Relaxed structures from a DFT study of interstitial O at the coincidence interface of tetragonal MoSi2(110) with Si-terminated 3C-SiC(111)

They can include metastable forms and reference structures, such as a clean host or a free molecule. Learned potentials proposed many of the starting structures, and made any amorphous part.

A periodic cell (C36Mo24OSi84), relaxed in r2SCAN with the first 30 atoms held:
145
Lattice="9.0347 0 0 4.4959 7.8367 0 -0.4958 0.0552 24.0466" pbc="T T T"
Si 1.462 2.623 20.817
Si 4.448 2.596 20.824
Si 2.939 5.212 20.77
Si 4.48 7.847 20.835
Si 7.48 7.832 20.814
Si 10.461 7.825 20.773
Si 7.458 2.603 20.939
Si 5.952 5.205 20.933
Si 8.965 5.215 20.911
C 11.989 6.964 21.324
C 2.941 1.724 21.387
C 5.919 1.68 21.503
C 4.384 4.33 21.497
C 7.455 4.339 21.492
C 10.521 4.354 21.494
C 8.992 6.992 21.493
C 9.02 1.738 21.565
C 5.98 6.989 21.563
Si 11.907 6.914 23.203
Si 2.877 1.684 23.277
Si 9.576 2.962 23.502
Mo 2.838 4.301 23.549
Si 7.32 6.858 23.499
Mo 5.127 0.347 23.55
Mo 0.604 0.367 23.583
Si 7.329 1.659 23.645
Si 5.136 2.99 23.623
Si 5.071 5.556 23.643
Mo 7.377 4.29 23.733
Si 9.638 5.598 23.667
Si 2.214 0.95 1.694
Si 2.241 3.567 1.726
Si 4.489 7.5 1.701
Si 8.995 7.506 1.724
Si 6.733 0.928 1.76
Mo 4.478 2.261 1.768
Mo 9.005 2.266 1.801
Si 6.745 3.573 1.818
Si 4.443 4.878 1.76
Si 8.996 4.877 1.815
Mo 6.734 6.184 1.8
Mo 11.258 6.187 1.795
Mo 1.109 0.302 4.026
Mo 5.626 0.304 4.019
Si 3.37 1.612 3.994
Si 7.896 1.613 4.012
Si 5.603 2.904 4.008
Si 10.13 2.908 4.016
Mo 3.358 4.218 4.021
Mo 7.877 4.221 4.048
Si 5.622 5.534 4.011
Si 10.151 5.537 4.01
Si 7.858 6.829 4.009
Si 12.38 6.83 4.015
Mo 4.499 2.256 6.247
Si 2.225 0.944 6.26
Si 6.761 0.948 6.262
Mo 9.017 2.265 6.283
Si 2.245 3.571 6.271
Si 6.775 3.574 6.283
Si 4.481 4.865 6.267
Si 9.006 4.865 6.289
Mo 6.749 6.171 6.277
Mo 11.266 6.178 6.26
Si 4.495 7.488 6.274
Si 9.009 7.481 6.254
Mo 1.111 0.288 8.525
Mo 5.63 0.284 8.459
Si 3.374 1.602 8.474
Si 5.636 2.897 8.476
Mo 3.368 4.222 8.484
Si 5.633 5.539 8.539
Si 7.874 6.82 8.526
Si 12.391 6.823 8.547
Si 7.909 1.616 8.565
Si 10.159 2.891 8.57
Mo 7.908 4.215 8.585
Si 10.169 5.523 8.569
Mo 4.514 2.276 10.581
Si 2.301 0.946 10.73
Si 6.675 0.875 10.658
Si 6.583 3.689 10.74
Si 4.445 4.898 10.733
Mo 11.288 6.176 10.726
Si 9 7.518 10.715
Mo 9.167 2.194 10.792
Si 2.292 3.533 10.821
Mo 6.739 6.213 10.768
Si 9.062 4.976 10.944
Si 4.523 7.459 10.874
O 7.538 2.879 11.905
Si 4.441 2.57 13.114
Si 1.392 2.62 13.234
Si 2.897 5.239 13.188
Si 5.994 5.286 13.241
Si 7.383 7.744 13.194
Si 10.477 7.785 13.212
Si 8.954 5.163 13.298
Si -0.058 0.039 13.35
Si 7.423 2.654 13.54
C 2.914 1.697 13.8
C 4.447 4.348 13.797
C 8.942 6.941 13.846
C 5.929 1.7 13.91
C 10.476 4.337 13.932
C 11.976 6.968 13.922
C 8.943 1.77 13.992
C 7.435 4.393 14.037
C 5.908 6.985 13.989
Si 2.93 1.721 15.723
Si 4.448 4.348 15.732
Si 5.938 1.72 15.806
Si 10.467 4.34 15.797
Si 5.932 6.971 15.846
Si 8.944 6.956 15.771
Si 11.971 6.963 15.813
Si 8.968 1.75 15.867
Si 7.446 4.374 15.876
C 1.447 0.878 16.448
C 4.427 0.857 16.401
C 2.949 3.459 16.38
C 5.939 3.472 16.445
C 4.436 6.075 16.436
C 10.451 6.087 16.41
C 7.458 0.866 16.455
C 8.958 3.493 16.485
C 7.447 6.107 16.478
Si 1.454 0.873 18.319
Si 4.446 0.86 18.289
Si 7.468 0.864 18.332
Si 2.948 3.468 18.277
Si 5.951 3.475 18.347
Si 4.443 6.083 18.319
Si 10.454 6.084 18.297
Si 8.954 3.484 18.364
Si 7.45 6.083 18.36
C 1.436 2.614 18.945
C 4.446 2.598 18.939
C 2.93 5.207 18.897
C 4.455 7.836 18.948
C 7.447 7.824 18.95
C 10.449 7.826 18.904
C 7.456 2.588 19.011
C 5.933 5.22 19.006
C 8.967 5.225 19

A periodic cell (C36Mo24OSi84), relaxed in r2SCAN with the first 30 atoms held:
145
Lattice="9.0347 0 0 4.4959 7.8367 0 -0.4958 0.0552 24.0466" pbc="T T T"
Si 1.462 2.623 20.817
Si 4.448 2.596 20.824
Si 2.939 5.212 20.77
Si 4.48 7.847 20.835
Si 7.48 7.832 20.814
Si 10.461 7.825 20.773
Si 7.458 2.603 20.939
Si 5.952 5.205 20.933
Si 8.965 5.215 20.911
C 11.989 6.964 21.324
C 2.941 1.724 21.387
C 5.919 1.68 21.503
C 4.384 4.33 21.497
C 7.455 4.339 21.492
C 10.521 4.354 21.494
C 8.992 6.992 21.493
C 9.02 1.738 21.565
C 5.98 6.989 21.563
Si 11.907 6.914 23.203
Si 2.877 1.684 23.277
Si 9.576 2.962 23.502
Mo 2.838 4.301 23.549
Si 7.32 6.858 23.499
Mo 5.127 0.347 23.55
Mo 0.604 0.367 23.583
Si 7.329 1.659 23.645
Si 5.136 2.99 23.623
Si 5.071 5.556 23.643
Mo 7.377 4.29 23.733
Si 9.638 5.598 23.667
Si 2.207 0.949 1.694
Si 2.234 3.567 1.723
Si 4.482 7.499 1.699
Si 8.987 7.506 1.722
Si 6.725 0.927 1.758
Mo 4.471 2.261 1.767
Mo 8.997 2.265 1.799
Si 6.738 3.573 1.817
Si 4.435 4.878 1.758
Si 8.989 4.877 1.815
Mo 6.727 6.184 1.799
Mo 11.25 6.186 1.796
Mo 1.095 0.3 4.021
Mo 5.612 0.303 4.016
Si 3.357 1.611 3.992
Si 7.883 1.613 4.01
Si 5.588 2.904 4.006
Si 10.117 2.908 4.01
Mo 3.343 4.216 4.021
Mo 7.862 4.221 4.047
Si 5.607 5.532 4.006
Si 10.136 5.536 4.009
Si 7.844 6.828 4.008
Si 12.365 6.828 4.013
Si 6.737 0.947 6.249
Mo 4.483 2.252 6.249
Si 8.991 7.484 6.248
Si 2.206 0.945 6.254
Mo 8.999 2.26 6.273
Si 2.221 3.567 6.271
Si 6.753 3.571 6.286
Si 4.457 4.862 6.263
Si 8.985 4.86 6.294
Mo 6.726 6.171 6.272
Mo 11.24 6.18 6.261
Si 4.474 7.482 6.268
Mo 1.088 0.291 8.516
Mo 5.627 0.296 8.467
Si 3.336 1.599 8.468
Si 7.917 1.6 8.506
Si 5.607 2.921 8.496
Mo 3.334 4.205 8.468
Si 5.604 5.526 8.534
Si 7.84 6.802 8.489
Si 10.108 2.89 8.606
Mo 7.876 4.204 8.579
Si 10.14 5.511 8.567
Si 12.368 6.82 8.553
Si 6.652 1.152 10.626
Mo 4.451 2.297 10.576
Si 8.91 7.497 10.592
Si 2.245 0.943 10.742
Si 4.464 4.852 10.706
Mo 11.303 6.115 10.702
Mo 6.723 6.18 10.749
Si 2.259 3.577 10.825
Mo 9.014 2.198 10.901
Si 6.7 3.609 10.884
Si 4.532 7.408 10.851
Si 9.006 4.939 10.983
O 6.487 0.049 11.889
Si 4.457 2.582 13.118
Si 1.402 2.619 13.245
Si 2.912 5.252 13.217
Si 6.014 5.274 13.214
Si 7.407 7.759 13.195
Si 7.496 2.673 13.315
Si 8.986 5.189 13.302
Si 4.433 7.86 13.346
Si 6.03 0.031 13.477
C 2.933 1.707 13.801
C 4.467 4.358 13.798
C 5.979 1.788 13.935
C 10.488 4.337 13.939
C 8.974 6.969 13.858
C 8.967 1.759 13.978
C 7.471 4.387 13.977
C 5.925 6.98 13.966
C 11.998 6.952 14.019
Si 2.948 1.728 15.724
Si 4.467 4.357 15.737
Si 5.976 1.772 15.817
Si 10.479 4.34 15.803
Si 7.466 4.361 15.835
Si 5.945 6.972 15.832
Si 8.956 6.961 15.789
Si 8.976 1.754 15.855
Si 11.996 6.953 15.867
C 1.461 0.88 16.439
C 4.457 0.874 16.392
C 2.965 3.465 16.382
C 10.461 6.085 16.429
C 7.474 0.875 16.465
C 5.96 3.5 16.46
C 8.969 3.492 16.477
C 4.463 6.076 16.46
C 7.46 6.1 16.457
Si 1.463 0.875 18.313
Si 4.46 0.868 18.285
Si 7.479 0.871 18.339
Si 2.958 3.472 18.278
Si 4.458 6.084 18.332
Si 10.46 6.083 18.307
Si 5.964 3.487 18.354
Si 8.96 3.485 18.36
Si 7.458 6.082 18.351
C 1.444 2.616 18.941
C 4.457 2.603 18.939
C 2.94 5.21 18.901
C 7.458 7.826 18.941
C 10.458 7.83 18.905
C 7.464 2.593 19.015
C 5.945 5.226 19.015
C 8.972 5.225 19
C 4.465 7.84 18.951

A periodic cell (C36Mo24OSi84), relaxed in r2SCAN with the first 30 atoms held:
145
Lattice="9.0347 0 0 4.4959 7.8367 0 -0.4958 0.0552 24.0466" pbc="T T T"
Si 1.462 2.623 20.817
Si 4.448 2.596 20.824
Si 2.939 5.212 20.77
Si 4.48 7.847 20.835
Si 7.48 7.832 20.814
Si 10.461 7.825 20.773
Si 7.458 2.603 20.939
Si 5.952 5.205 20.933
Si 8.965 5.215 20.911
C 11.989 6.964 21.324
C 2.941 1.724 21.387
C 5.919 1.68 21.503
C 4.384 4.33 21.497
C 7.455 4.339 21.492
C 10.521 4.354 21.494
C 8.992 6.992 21.493
C 9.02 1.738 21.565
C 5.98 6.989 21.563
Si 11.907 6.914 23.203
Si 2.877 1.684 23.277
Si 9.576 2.962 23.502
Mo 2.838 4.301 23.549
Si 7.32 6.858 23.499
Mo 5.127 0.347 23.55
Mo 0.604 0.367 23.583
Si 7.329 1.659 23.645
Si 5.136 2.99 23.623
Si 5.071 5.556 23.643
Mo 7.377 4.29 23.733
Si 9.638 5.598 23.667
Si 2.207 0.948 1.696
Si 2.234 3.566 1.726
Si 4.482 7.497 1.701
Si 8.988 7.504 1.725
Si 6.725 0.926 1.761
Mo 4.47 2.259 1.769
Mo 8.997 2.264 1.801
Si 6.738 3.572 1.819
Si 4.436 4.877 1.761
Si 8.989 4.875 1.816
Mo 6.727 6.182 1.802
Mo 11.25 6.184 1.798
Mo 1.095 0.298 4.025
Mo 5.612 0.3 4.02
Si 3.356 1.607 3.996
Si 7.883 1.61 4.013
Si 5.589 2.901 4.007
Si 10.116 2.904 4.016
Mo 3.342 4.213 4.024
Si 5.608 5.53 4.014
Si 10.136 5.533 4.012
Si 7.844 6.825 4.012
Si 12.365 6.825 4.018
Mo 7.862 4.218 4.051
Mo 4.483 2.252 6.247
Si 2.204 0.937 6.263
Si 6.742 0.944 6.26
Mo 9.001 2.249 6.282
Si 2.219 3.563 6.275
Si 6.752 3.568 6.286
Si 4.455 4.857 6.27
Si 8.98 4.859 6.299
Mo 6.722 6.174 6.281
Mo 11.242 6.172 6.263
Si 4.473 7.482 6.273
Si 8.991 7.477 6.259
Si 3.372 1.593 8.445
Mo 5.637 0.294 8.466
Si 5.618 2.912 8.502
Mo 3.322 4.201 8.488
Si 5.595 5.511 8.53
Si 7.839 6.815 8.542
Si 12.362 6.802 8.548
Mo 1.082 0.289 8.557
Si 7.893 1.608 8.554
Si 10.094 2.897 8.598
Mo 7.874 4.204 8.559
Si 10.125 5.514 8.572
Si 2.262 1.156 10.626
Mo 4.485 2.264 10.579
Si 9.066 7.485 10.641
Si 6.694 0.942 10.722
Si 4.469 4.835 10.713
Mo 6.659 6.082 10.71
Mo 11.248 6.157 10.72
Si 6.69 3.562 10.844
Mo 8.992 2.216 10.911
Si 2.248 3.598 10.867
Si 4.405 7.406 10.859
Si 8.961 4.918 10.977
O 2.399 0.033 11.873
Si 4.465 2.587 13.12
Si 2.915 5.253 13.192
Si 6.02 5.262 13.228
Si 10.496 7.794 13.19
Si 7.513 2.648 13.266
Si 1.415 2.654 13.295
Si 8.956 5.189 13.297
Si 4.478 7.848 13.321
Si 7.395 7.865 13.456
C 5.993 1.724 13.827
C 4.463 4.36 13.801
C 8.95 6.973 13.846
C 2.944 1.783 13.912
C 10.481 4.375 13.946
C 11.997 6.979 13.916
C 8.987 1.75 13.965
C 7.468 4.351 13.973
C 5.939 6.954 14.031
Si 4.461 4.358 15.737
Si 5.983 1.738 15.752
Si 8.986 1.75 15.847
Si 2.953 1.768 15.789
Si 7.467 4.348 15.826
Si 10.479 4.355 15.811
Si 8.964 6.964 15.783
Si 11.989 6.972 15.807
Si 5.944 6.955 15.869
C 4.464 0.876 16.389
C 7.477 0.875 16.441
C 2.961 3.494 16.419
C 5.956 3.476 16.424
C 10.468 6.101 16.415
C 1.465 0.878 16.453
C 8.974 3.489 16.474
C 4.442 6.08 16.451
C 7.47 6.087 16.463
Si 1.462 0.875 18.322
Si 4.465 0.869 18.284
Si 7.479 0.871 18.324
Si 2.955 3.483 18.296
Si 5.962 3.477 18.335
Si 4.448 6.087 18.326
Si 10.463 6.091 18.302
Si 8.962 3.484 18.358
Si 7.463 6.077 18.351
C 1.443 2.617 18.947
C 4.456 2.604 18.939
C 2.936 5.218 18.909
C 4.462 7.84 18.95
C 7.461 7.824 18.94
C 10.461 7.833 18.904
C 7.463 2.592 19.007
C 5.941 5.221 19.001
C 8.977 5.225 18.998

A periodic cell (C36Mo24OSi84), relaxed in r2SCAN with the first 30 atoms held:
145
Lattice="9.0347 0 0 4.4959 7.8367 0 -0.4958 0.0552 24.0466" pbc="T T T"
Si 1.462 2.623 20.817
Si 4.448 2.596 20.824
Si 2.939 5.212 20.77
Si 4.48 7.847 20.835
Si 7.48 7.832 20.814
Si 10.461 7.825 20.773
Si 7.458 2.603 20.939
Si 5.952 5.205 20.933
Si 8.965 5.215 20.911
C 11.989 6.964 21.324
C 2.941 1.724 21.387
C 5.919 1.68 21.503
C 4.384 4.33 21.497
C 7.455 4.339 21.492
C 10.521 4.354 21.494
C 8.992 6.992 21.493
C 9.02 1.738 21.565
C 5.98 6.989 21.563
Si 11.907 6.914 23.203
Si 2.877 1.684 23.277
Si 9.576 2.962 23.502
Mo 2.838 4.301 23.549
Si 7.32 6.858 23.499
Mo 5.127 0.347 23.55
Mo 0.604 0.367 23.583
Si 7.329 1.659 23.645
Si 5.136 2.99 23.623
Si 5.071 5.556 23.643
Mo 7.377 4.29 23.733
Si 9.638 5.598 23.667
Si 2.227 0.931 1.692
Si 2.256 3.549 1.722
Si 4.505 7.483 1.7
Si 9.009 7.488 1.723
Si 6.745 0.908 1.758
Mo 4.492 2.242 1.772
Mo 9.018 2.248 1.802
Si 6.76 3.555 1.816
Si 4.457 4.859 1.759
Si 9.009 4.858 1.812
Mo 6.747 6.168 1.803
Mo 11.273 6.167 1.798
Mo 1.138 0.269 4.032
Mo 5.652 0.271 4.023
Si 3.397 1.577 3.997
Si 7.926 1.579 4.01
Si 5.624 2.867 4.004
Si 10.157 2.871 4.01
Mo 3.385 4.183 4.028
Si 5.651 5.501 4.013
Si 10.18 5.504 4.005
Si 7.883 6.794 4.01
Si 12.41 6.797 4.007
Mo 7.903 4.186 4.051
Si 2.266 0.888 6.273
Si 6.798 0.9 6.253
Mo 4.536 2.201 6.264
Mo 9.06 2.205 6.294
Si 2.286 3.52 6.268
Si 6.804 3.518 6.262
Si 4.519 4.815 6.267
Si 9.04 4.811 6.275
Mo 6.788 6.124 6.293
Mo 11.31 6.136 6.257
Si 4.543 7.437 6.278
Si 9.049 7.438 6.255
Mo 5.71 0.244 8.482
Si 3.419 1.535 8.5
Si 7.962 1.535 8.538
Si 5.675 2.852 8.492
Mo 3.409 4.15 8.489
Si 10.228 5.5 8.476
Si 12.458 6.756 8.548
Mo 1.175 0.214 8.594
Si 10.191 2.803 8.57
Mo 7.946 4.143 8.551
Si 5.695 5.462 8.552
Si 7.939 6.743 8.553
Mo 4.546 2.22 10.604
Si 9.337 4.609 10.571
Si 6.792 0.876 10.749
Si 4.563 4.783 10.713
Mo 11.345 6.087 10.676
Si 9.148 7.521 10.686
Si 2.352 0.833 10.848
Si 6.75 3.407 10.797
Si 2.4 3.459 10.822
Mo 6.804 6.032 10.824
Mo 9.091 2.154 10.884
Si 4.572 7.328 10.929
O 8.505 5.24 11.86
Si 4.418 2.611 13.126
Si 2.849 5.297 13.168
Si 10.442 7.841 13.196
Si -0.09 0.041 13.32
Si 1.344 2.64 13.252
Si 7.465 2.665 13.285
Si 5.928 5.295 13.259
Si 7.326 7.855 13.259
Si 8.862 5.258 13.473
C 4.386 4.384 13.803
C 2.89 1.781 13.852
C 5.941 1.763 13.85
C 10.405 4.39 13.904
C 8.892 7.035 13.88
C 11.929 7.011 13.924
C 8.927 1.767 13.988
C 7.378 4.377 14.016
C 5.88 7.007 13.993
Si 4.413 4.378 15.737
Si 2.91 1.767 15.752
Si 5.942 1.765 15.771
Si 10.432 4.371 15.799
Si 5.908 6.994 15.848
Si 8.915 7.012 15.8
Si 11.941 6.997 15.807
Si 8.942 1.768 15.856
Si 7.403 4.366 15.864
C 1.428 0.902 16.449
C 4.421 0.909 16.4
C 2.913 3.501 16.389
C 5.902 3.496 16.447
C 4.408 6.105 16.433
C 10.422 6.119 16.408
C 7.436 0.894 16.451
C 8.929 3.51 16.475
C 7.424 6.117 16.462
Si 1.44 0.887 18.319
Si 4.439 0.885 18.291
Si 7.455 0.882 18.329
Si 2.928 3.49 18.285
Si 5.933 3.49 18.348
Si 4.427 6.101 18.318
Si 10.438 6.101 18.299
Si 8.937 3.497 18.361
Si 7.436 6.093 18.354
C 1.421 2.627 18.944
C 4.43 2.617 18.941
C 2.916 5.226 18.898
C 7.44 7.837 18.941
C 10.438 7.842 18.903
C 4.442 7.851 18.946
C 7.441 2.602 19.008
C 5.919 5.234 19.002
C 8.954 5.237 18.996

A periodic cell (C36Mo24OSi84), relaxed in r2SCAN with the first 30 atoms held:
145
Lattice="9.0347 0 0 4.4959 7.8367 0 -0.4958 0.0552 24.0466" pbc="T T T"
Si 1.462 2.623 20.817
Si 4.448 2.596 20.824
Si 2.939 5.212 20.77
Si 4.48 7.847 20.835
Si 7.48 7.832 20.814
Si 10.461 7.825 20.773
Si 7.458 2.603 20.939
Si 5.952 5.205 20.933
Si 8.965 5.215 20.911
C 11.989 6.964 21.324
C 2.941 1.724 21.387
C 5.919 1.68 21.503
C 4.384 4.33 21.497
C 7.455 4.339 21.492
C 10.521 4.354 21.494
C 8.992 6.992 21.493
C 9.02 1.738 21.565
C 5.98 6.989 21.563
Si 11.907 6.914 23.203
Si 2.877 1.684 23.277
Si 9.576 2.962 23.502
Mo 2.838 4.301 23.549
Si 7.32 6.858 23.499
Mo 5.127 0.347 23.55
Mo 0.604 0.367 23.583
Si 7.329 1.659 23.645
Si 5.136 2.99 23.623
Si 5.071 5.556 23.643
Mo 7.377 4.29 23.733
Si 9.638 5.598 23.667
Si 2.197 0.984 1.694
Si 2.224 3.604 1.724
Si 4.472 7.534 1.7
Si 8.976 7.543 1.722
Si 6.713 0.964 1.759
Mo 4.46 2.296 1.767
Mo 8.988 2.3 1.798
Si 6.726 3.61 1.818
Si 4.425 4.915 1.757
Si 8.979 4.914 1.813
Mo 6.718 6.218 1.796
Mo 11.24 6.225 1.793
Mo 1.075 0.372 4.018
Mo 5.591 0.372 4.018
Si 3.335 1.68 3.993
Si 7.86 1.682 4.007
Si 5.566 2.974 4.003
Si 10.097 2.978 4.01
Mo 3.324 4.287 4.018
Mo 7.843 4.291 4.043
Si 5.588 5.605 4.01
Si 10.116 5.608 4.006
Si 7.824 6.899 4.007
Si 12.347 6.899 4.012
Mo 4.444 2.365 6.248
Si 2.175 1.045 6.262
Si 6.705 1.051 6.254
Mo 8.969 2.36 6.267
Si 2.193 3.674 6.264
Si 6.719 3.677 6.276
Si 4.432 4.971 6.26
Si 8.953 4.974 6.283
Mo 6.694 6.282 6.268
Mo 11.217 6.278 6.259
Si 4.441 7.593 6.273
Si 8.959 7.588 6.259
Mo 1.039 0.426 8.531
Mo 5.565 0.448 8.45
Si 3.293 1.731 8.479
Si 7.841 1.752 8.533
Si 10.054 3.05 8.528
Si 5.576 3.051 8.486
Mo 3.297 4.362 8.491
Mo 7.834 4.361 8.529
Si 5.568 5.679 8.524
Si 7.799 6.956 8.544
Si 12.325 6.963 8.55
Si 10.084 5.676 8.556
Mo 4.46 2.378 10.568
Si 6.673 1.13 10.708
Si 2.233 3.584 10.713
Si 4.526 4.908 10.732
Mo 11.112 6.483 10.673
Si 8.932 7.686 10.736
Si 2.189 1.042 10.775
Mo 9 2.443 10.793
Si 6.719 3.667 10.793
Mo 6.65 6.293 10.78
Si 8.932 5.084 10.931
Si 4.394 7.683 10.954
O 3.038 5.042 11.842
Si 4.481 2.504 13.116
Si 1.374 2.517 13.225
Si 7.557 2.553 13.243
Si 7.401 7.69 13.208
Si 10.503 7.695 13.196
Si 8.987 5.149 13.3
Si 6.022 5.198 13.251
Si 4.445 7.755 13.367
Si 2.995 5.101 13.525
C 2.939 1.647 13.796
C 6.015 1.641 13.81
C 4.535 4.238 13.926
C 7.492 4.279 13.944
C 10.48 4.253 13.949
C 8.96 6.901 13.881
C 8.98 1.647 14.01
C 5.939 6.894 14.003
C 11.983 6.861 13.979
Si 2.954 1.675 15.721
Si 5.997 1.673 15.744
Si 4.507 4.271 15.81
Si 7.481 4.29 15.818
Si 10.47 4.276 15.83
Si 8.961 6.91 15.777
Si 8.988 1.679 15.859
Si 5.959 6.907 15.854
Si 11.983 6.903 15.855
C 4.468 0.825 16.375
C 2.967 3.411 16.401
C 10.459 6.03 16.432
C 1.476 0.821 16.451
C 7.479 0.81 16.459
C 5.995 3.403 16.456
C 8.972 3.424 16.485
C 4.461 6.021 16.464
C 7.473 6.031 16.46
Si 1.471 0.84 18.317
Si 4.467 0.838 18.274
Si 7.481 0.833 18.334
Si 2.958 3.438 18.29
Si 7.465 6.043 18.349
Si 4.459 6.053 18.335
Si 10.46 6.052 18.309
Si 5.98 3.437 18.352
Si 8.963 3.448 18.365
C 1.447 2.584 18.948
C 4.462 2.573 18.939
C 2.941 5.182 18.905
C 7.467 7.793 18.94
C 10.459 7.8 18.906
C 7.472 2.555 19.022
C 5.948 5.189 19.008
C 8.976 5.192 19.004
C 4.469 7.81 18.953

A slab (C36Mo24OSi84, net moment 2.7 μB), relaxed in r2SCAN with the first 30 atoms held:
145
Lattice="9.0347 0 0 4.4959 7.8367 0 0 0 34.61" pbc="T T F"
Si 11.976 5.209 14.015
Si 10.463 7.821 14.015
Si 9.02 0.008 14.079
Si 4.449 2.593 14.068
Si 10.499 2.619 14.06
Si 7.482 7.828 14.06
Si 7.46 2.6 14.18
Si 5.953 5.201 14.18
Si 8.967 5.21 14.155
C 2.943 1.721 14.632
C 11.991 6.961 14.568
C 5.921 1.676 14.744
C 4.386 4.327 14.744
C 7.457 4.336 14.736
C 10.523 4.35 14.737
C 8.995 6.988 14.737
C 9.022 1.736 14.808
C 5.981 6.987 14.808
Si 11.908 6.913 16.448
Si 2.877 1.683 16.521
Si 9.576 2.962 16.745
Si 7.32 6.857 16.745
Mo 5.128 0.347 16.794
Mo 0.604 0.366 16.828
Mo 2.838 4.3 16.794
Si 7.329 1.659 16.888
Si 5.136 2.991 16.867
Si 5.072 5.556 16.888
Si 9.637 5.598 16.912
Mo 7.377 4.289 16.978
O 7.476 0.215 5.294
Si 2.962 0.016 6.385
Si 6.222 0.01 6.511
Si 8.736 0.01 6.508
Si 4.479 2.582 6.504
Si 10.47 2.579 6.496
Si 7.474 2.654 6.511
Si 5.944 5.2 6.454
Si 8.985 5.2 6.451
Si 11.985 5.202 6.657
C 5.869 6.997 6.932
C 9.049 6.996 6.93
C 2.958 1.721 7.098
C 5.998 1.733 7.134
C 8.953 1.734 7.129
C 10.461 4.314 7.14
C 7.466 4.394 7.137
C 4.473 4.316 7.153
C 11.978 6.869 7.391
Si 8.989 6.967 8.947
Si 2.957 1.727 8.993
Si 5.983 1.735 9.038
Si 8.969 1.735 9.032
Si 10.464 4.332 9.044
Si 7.465 4.357 9.022
Si 5.927 6.969 8.95
Si 4.468 4.336 9.055
Si 11.977 6.924 9.18
C 1.451 0.861 9.624
C 4.465 0.859 9.62
C 2.949 3.46 9.647
C 7.458 6.112 9.592
C 7.48 0.863 9.7
C 5.979 3.473 9.686
C 8.955 3.472 9.678
C 4.484 6.072 9.7
C 10.435 6.066 9.685
Si 1.458 0.86 11.528
Si 4.464 0.855 11.521
Si 2.95 3.467 11.536
Si 7.456 6.083 11.549
Si 7.482 0.867 11.579
Si 5.974 3.473 11.592
Si 8.954 3.473 11.583
Si 4.472 6.082 11.577
Si 10.446 6.073 11.557
C 11.977 5.21 12.138
C 10.46 7.822 12.143
C 4.458 2.596 12.171
C 10.472 2.603 12.17
C 5.955 5.217 12.241
C 8.959 5.214 12.225
C 7.456 7.819 12.164
C 13.501 7.834 12.187
C 7.467 2.584 12.253
Si 1.71 1.007 18.998
Si 10.774 3.626 19.028
Si 8.492 7.566 19.027
Si 13.022 7.559 19.003
Si 6.228 0.986 19.063
Mo 3.975 2.319 19.076
Mo 8.501 2.322 19.105
Si 6.241 3.631 19.12
Si 3.939 4.936 19.063
Si 8.491 4.934 19.117
Mo 6.23 6.242 19.105
Mo 10.752 6.244 19.103
Mo 0.6 0.364 21.341
Mo 5.114 0.365 21.341
Si 2.861 1.674 21.312
Si 7.384 1.674 21.323
Si 5.088 2.964 21.324
Si 9.62 2.969 21.326
Mo 2.847 4.279 21.341
Si 5.112 5.597 21.323
Si 9.64 5.6 21.319
Si 7.348 6.892 21.325
Si 11.87 6.892 21.328
Mo 7.364 4.282 21.362
Si 1.719 1.013 23.586
Si 6.237 1.013 23.588
Mo 3.98 2.322 23.599
Mo 8.5 2.323 23.599
Si 6.241 3.632 23.596
Si 10.762 3.633 23.59
Si 3.968 4.931 23.588
Si 8.488 4.933 23.596
Mo 6.23 6.242 23.599
Mo 10.75 6.243 23.599
Si 8.492 7.552 23.59
Si 13.012 7.553 23.59
Mo 0.6 0.364 25.843
Mo 5.117 0.364 25.842
Mo 2.848 4.283 25.842
Mo 7.365 4.283 25.843
Si 2.87 1.679 25.874
Si 7.388 1.68 25.875
Si 5.092 2.966 25.875
Si 9.611 2.967 25.875
Si 5.119 5.598 25.875
Si 9.637 5.599 25.876
Si 7.341 6.886 25.875
Si 11.86 6.886 25.874
Mo 3.982 2.324 28.035
Mo 8.5 2.324 28.035
Mo 6.23 6.242 28.035
Mo 10.748 6.242 28.035
Si 1.7 1.002 28.109
Si 6.217 1.002 28.109
Si 6.265 3.646 28.109
Si 10.782 3.646 28.108
Si 3.947 4.92 28.109
Si 8.465 4.92 28.109
Si 8.513 7.564 28.108
Si 13.03 7.564 28.108
